Relaxed structures: P4/nmm NaMgAs(001) on P42/nmc HfO2(001)

5 cells of NaMgAs(001) on 8 of HfO2(001), with [2-10] along [110]; the film is strained by +3.3% and +3.3% in the plane and −1.7% along its normal. The learned potential PET-MAD placed the film on the substrate, for up to three pairs of terminations. DFT then relaxed up to 6 Å on each side of the interface, with the rest of the substrate held and the rest of the film rigid, and the same atoms of each slab alone.

The interface (30 As, 56 Hf, 30 Mg, 30 Na and 112 O atoms), relaxed in r2SCAN+rVV10:
258
Lattice="7.1284 7.1284 0 -7.1284 7.1284 0 0 0 51.84" pbc="T T F"
O -1.809 3.572 6.666
O 1.755 3.572 6.666
O -5.373 7.136 6.666
O -1.809 7.136 6.666
O 1.755 7.136 6.666
O 5.319 7.136 6.666
O -1.809 10.7 6.666
O 1.755 10.7 6.666
Hf 1.76 1.789 7.61
Hf -1.805 5.354 7.61
Hf 1.76 5.354 7.61
Hf 5.324 5.354 7.61
Hf -1.805 8.918 7.61
Hf 1.76 8.918 7.61
Hf 5.324 8.918 7.61
Hf 1.76 12.482 7.61
O -0.021 1.791 8.544
O -3.586 5.355 8.544
O -0.022 5.355 8.544
O 3.543 5.355 8.544
O -3.586 8.92 8.544
O -0.021 8.92 8.544
O 3.543 8.92 8.544
O -0.021 12.484 8.544
O -1.803 3.571 9.275
O 1.761 3.571 9.275
O -5.367 7.135 9.275
O -1.803 7.135 9.275
O 1.761 7.135 9.275
O 5.325 7.135 9.275
O -1.803 10.699 9.275
O 1.761 10.699 9.275
Hf -0.024 3.565 10.248
Hf 3.541 3.565 10.248
Hf -3.588 7.129 10.248
Hf -0.024 7.129 10.248
Hf 3.541 7.129 10.248
Hf 7.105 7.129 10.248
Hf -0.024 10.693 10.248
Hf 3.541 10.693 10.248
O -0.004 1.783 11.247
O -3.569 5.347 11.247
O -0.004 5.347 11.247
O 3.56 5.347 11.247
O -3.569 8.911 11.247
O -0.004 8.911 11.247
O 3.56 8.911 11.247
O -0.004 12.476 11.247
O -1.78 3.565 11.845
O 1.784 3.564 11.845
O -5.345 7.129 11.845
O -1.78 7.129 11.845
O 1.784 7.129 11.845
O 5.348 7.129 11.845
O -1.78 10.693 11.845
O 1.784 10.693 11.845
Hf -1.782 1.782 12.858
Hf 1.782 1.782 12.858
Hf -5.346 5.346 12.858
Hf -1.782 5.346 12.858
Hf 1.782 5.346 12.858
Hf 5.346 5.346 12.858
Hf -1.782 8.911 12.858
Hf 1.782 8.911 12.858
O 0 1.782 13.897
O -3.564 5.346 13.897
O 0 5.346 13.897
O 3.564 5.346 13.897
O -3.564 8.911 13.897
O 0 8.911 13.897
O 3.564 8.911 13.897
O 0 12.475 13.897
O -1.782 3.564 14.396
O 1.782 3.564 14.396
O -5.346 7.129 14.396
O -1.782 7.128 14.396
O 1.782 7.129 14.396
O 5.346 7.128 14.396
O -1.782 10.693 14.396
O 1.782 10.693 14.396
Hf 0 0 15.435
Hf -3.564 3.564 15.435
Hf 0 3.564 15.435
Hf 3.564 3.564 15.435
Hf -3.564 7.129 15.435
Hf 0 7.128 15.435
Hf 3.564 7.128 15.435
Hf 0 10.693 15.435
O 0 1.782 16.473
O -3.564 5.346 16.473
O 0 5.346 16.473
O 3.564 5.346 16.473
O -3.564 8.911 16.473
O 0 8.911 16.473
O 3.564 8.911 16.473
O 0 12.475 16.473
O -1.782 3.564 16.972
O 1.782 3.564 16.972
O -5.346 7.129 16.972
O -1.782 7.128 16.972
O 1.782 7.129 16.972
O 5.346 7.128 16.972
O -1.782 10.693 16.972
O 1.782 10.693 16.972
Hf -1.782 1.782 18.011
Hf 1.782 1.782 18.011
Hf -5.346 5.346 18.011
Hf -1.782 5.346 18.011
Hf 1.782 5.346 18.011
Hf 5.346 5.346 18.011
Hf -1.782 8.911 18.011
Hf 1.782 8.911 18.011
O 0.022 2.042 18.94
O 0.014 5.109 18.934
O -3.561 5.491 19.02
O 3.586 5.66 18.951
O 3.541 8.87 19.002
O -0.027 12.438 19.044
O -3.558 8.793 19.075
O -0.011 9.079 19.078
O -1.617 7.138 19.497
O -1.859 3.612 19.627
O 1.915 3.604 19.555
O 1.682 7.204 19.645
O 5.442 7.242 19.623
O -5.453 7.093 19.743
O -1.961 10.686 19.653
O 1.835 10.857 19.715
Hf 0.065 3.602 20.461
Hf -3.453 7.118 20.479
Hf 3.593 7.189 20.528
Hf -0.075 10.783 20.454
Hf -3.495 3.679 20.713
Hf 0.027 7.489 20.786
Hf -3.659 10.501 20.838
Hf -0.056 14.099 20.822
O -0.193 1.761 21.466
O 3.326 5.351 21.51
O -0.123 5.497 21.458
O 3.478 9.005 21.553
O -0.543 12.288 21.647
O -3.525 5.484 21.653
O -4.061 8.655 21.714
O 0.306 9.319 21.725
O -1.772 7.487 21.987
O 1.508 3.583 22.142
O 5.056 7.112 22.292
O -2.006 3.648 22.438
O 1.501 7.327 22.456
O -2.429 10.478 22.555
O -6.014 6.896 22.753
Hf 1.599 5.423 23.046
Hf -1.704 5.598 22.956
Hf 1.211 1.769 23.115
Hf 4.938 5.255 23.174
Hf 4.905 8.921 23.217
O 1.647 10.977 23.53
Hf -2.59 8.612 23.612
Hf 1.245 9.032 23.667
O -0.052 5.492 24.106
O -0.443 1.846 24.205
O 3.216 5.418 24.183
O -2.698 6.691 24.256
O -0.697 8.923 24.295
O 3.266 8.871 24.271
Hf 1.207 12.684 24.275
O -4.439 8.986 24.373
O -0.693 12.375 24.488
Na -0.991 6.782 25.856
Na -0.828 10.72 26.056
Na 0.845 1.879 26.214
Na 2.693 5.775 26.325
Na 3.762 9.768 26.3
As -4.947 5.707 26.848
As 1.004 8.538 27.14
As 5.154 7.219 27.323
As -3.344 10.09 27.295
As -0.457 4.279 27.36
Mg -4.058 7.893 28.527
Mg -2.619 5.032 28.595
Mg 1.583 10.732 28.573
Mg 0.165 13.566 28.575
Mg -1.241 9.267 28.715
Mg -1.217 2.173 28.792
Mg 1.673 3.612 28.802
Mg 4.535 5.051 28.774
Mg 0.231 6.424 28.752
Mg 3.076 7.903 28.783
As 0.988 1.37 30.14
As -1.995 7.137 30.11
As 3.691 10.14 30.137
As 2.351 5.779 30.247
As -0.427 11.418 30.155
Na -0.499 4.323 31.224
Na -4.776 5.749 31.224
Na 5.204 7.174 31.224
Na 0.927 8.6 31.224
Na -3.35 10.026 31.224
Na 0.926 1.472 33.099
Na 2.351 5.75 33.099
Na -1.926 7.175 33.099
Na 3.777 10.027 33.099
Na -0.5 11.452 33.099
As -0.499 4.324 34.157
As -4.777 5.75 34.157
As 5.203 7.175 34.157
As 0.926 8.601 34.157
As -3.351 10.027 34.157
Mg -1.213 2.186 35.645
Mg 1.638 3.611 35.644
Mg -2.639 5.037 35.644
Mg 4.49 5.037 35.645
Mg 0.213 6.463 35.645
Mg -4.064 7.888 35.645
Mg 3.064 7.888 35.644
Mg -1.213 9.314 35.644
Mg 1.638 10.74 35.645
Mg 0.212 13.591 35.644
As 0.926 1.472 37.131
As 2.351 5.749 37.131
As -1.926 7.175 37.131
As 3.777 10.026 37.131
As -0.5 11.452 37.131
Na -0.499 4.323 38.189
Na -4.776 5.749 38.189
Na 5.204 7.174 38.189
Na 0.927 8.6 38.189
Na -3.35 10.026 38.189
Na 0.926 1.472 40.064
Na 2.351 5.75 40.064
Na -1.926 7.175 40.064
Na 3.777 10.027 40.064
Na -0.5 11.452 40.064
As -0.509 4.328 41.096
As -4.787 5.753 41.096
As 5.193 7.179 41.096
As 0.916 8.605 41.096
As -3.361 10.03 41.096
Mg -1.221 2.188 42.553
Mg 1.627 3.613 42.553
Mg -2.65 5.039 42.553
Mg 4.481 5.039 42.553
Mg 0.204 6.465 42.553
Mg -4.073 7.891 42.553
Mg 3.053 7.89 42.553
Mg -1.224 9.316 42.553
Mg 1.63 10.742 42.553
Mg 0.202 13.593 42.553
As 0.917 1.475 44.046
As 2.343 5.752 44.046
As -1.934 7.177 44.046
As 3.769 10.029 44.046
As -0.508 11.454 44.046
Na -0.505 4.329 44.948
Na -4.782 5.754 44.948
Na 5.198 7.18 44.948
Na 0.921 8.606 44.948
Na -3.356 10.031 44.948

The strained slab of P4/nmm NaMgAs(001) alone (30 As, 30 Mg and 30 Na atoms), relaxed in r2SCAN+rVV10:
90
Lattice="7.1284 7.1284 0 -7.1284 7.1284 0 0 0 32" pbc="T T F"
Na 1.156 1.811 6.634
Na -3.121 3.237 6.634
Na 2.582 6.088 6.634
Na -1.695 7.514 6.634
Na -0.269 11.791 6.634
As -0.271 4.661 7.555
As -4.548 6.087 7.555
As 5.432 7.513 7.555
As 1.155 8.938 7.555
As -3.123 10.364 7.555
Mg -0.984 2.523 9.059
Mg 1.868 3.949 9.058
Mg -2.409 5.374 9.058
Mg 4.719 5.374 9.059
Mg -6.686 6.8 9.058
Mg 0.442 6.8 9.059
Mg -3.835 8.225 9.059
Mg 3.294 8.226 9.058
Mg -0.984 9.651 9.058
Mg 1.868 11.077 9.059
As 1.155 1.81 10.525
As -3.122 3.236 10.525
As 2.58 6.087 10.525
As -1.697 7.513 10.525
As -0.271 11.79 10.525
Na -0.267 4.659 11.576
Na -4.544 6.085 11.576
Na 5.435 7.511 11.576
Na 1.159 8.936 11.576
Na -3.119 10.362 11.576
Na 1.157 1.809 13.451
Na -3.12 3.235 13.451
Na 2.583 6.086 13.451
Na -1.694 7.512 13.451
Na -0.268 11.789 13.451
As -0.268 4.66 14.509
As -4.545 6.086 14.509
As 5.435 7.512 14.509
As 1.158 8.937 14.509
As -3.119 10.363 14.509
Mg -0.981 2.522 15.997
Mg 1.87 3.948 15.996
Mg -2.407 5.373 15.996
Mg 4.721 5.373 15.997
Mg -6.684 6.799 15.996
Mg 0.444 6.799 15.997
Mg -3.833 8.225 15.997
Mg 3.295 8.225 15.996
Mg -0.982 9.65 15.996
Mg 1.87 11.076 15.997
As 1.157 1.808 17.482
As -3.12 3.234 17.482
As 2.583 6.086 17.482
As -1.694 7.511 17.482
As -0.268 11.788 17.482
Na -0.267 4.659 18.541
Na -4.544 6.085 18.541
Na 5.435 7.511 18.541
Na 1.159 8.936 18.541
Na -3.119 10.362 18.541
Na 1.157 1.809 20.416
Na -3.12 3.235 20.416
Na 2.583 6.086 20.416
Na -1.694 7.512 20.416
Na -0.268 11.789 20.416
As -0.278 4.664 21.448
As -4.555 6.09 21.448
As 5.425 7.515 21.448
As 1.148 8.941 21.448
As -3.129 10.367 21.448
Mg -0.99 2.524 22.905
Mg 1.859 3.949 22.904
Mg -2.418 5.375 22.904
Mg 4.713 5.375 22.905
Mg -6.695 6.801 22.904
Mg 0.436 6.801 22.905
Mg -3.841 8.227 22.905
Mg 3.285 8.226 22.904
Mg -0.992 9.652 22.904
Mg 1.862 11.078 22.905
As 1.149 1.811 24.398
As -3.128 3.237 24.398
As 2.575 6.088 24.398
As -1.702 7.514 24.398
As -0.276 11.791 24.398
Na -0.273 4.665 25.3
Na -4.55 6.091 25.3
Na 5.43 7.516 25.3
Na 1.153 8.942 25.3
Na -3.125 10.368 25.3
